Relaxed crystal structures

Al2O3 (C2/c), relaxed in r2SCAN:
{"group": "C2/c", "cell": {"a": 2.737, "b": 9.056, "c": 6.978, "beta": 100.45}, "sites": [["Al", "4a", 0, 0, 0], ["Al", "4e", 0, 0.2532, 0.25], ["O", "4e", 0, 0.8879, 0.25], ["O", "8f", -0.0892, 0.6306, 0.4212]]}
